Relaxed structures: bilayer BaSbSe2F

The layers stand free in vacuum.

One layer alone (4 Ba, 4 F, 4 Sb and 8 Se atoms), relaxed in r2SCAN+rVV10:
20
Lattice="6.2283 -0.0049 0 -6.2132 6.3298 0 0 0 38.88" pbc="T T F"
Se 0.235 1.672 21.027
Se -2.866 5.502 21.031
Sb 3.816 1.743 21.172
Sb 0.714 5.425 21.172
Se 3.531 2.035 23.643
Se 0.425 5.135 23.643
Ba 0.417 1.983 24.841
Ba -2.689 5.191 24.84
F 1.985 0.437 26.337
F 5.099 0.406 26.336
F -1.118 3.602 26.294
F 1.996 3.57 26.293
Ba 3.563 2.024 27.789
Ba 0.457 5.146 27.789
Se 0.45 1.972 28.985
Se -2.657 5.202 28.986
Sb 0.165 2.264 31.457
Sb -2.946 4.912 31.458
Se 3.746 2.336 31.603
Se 0.634 4.835 31.599
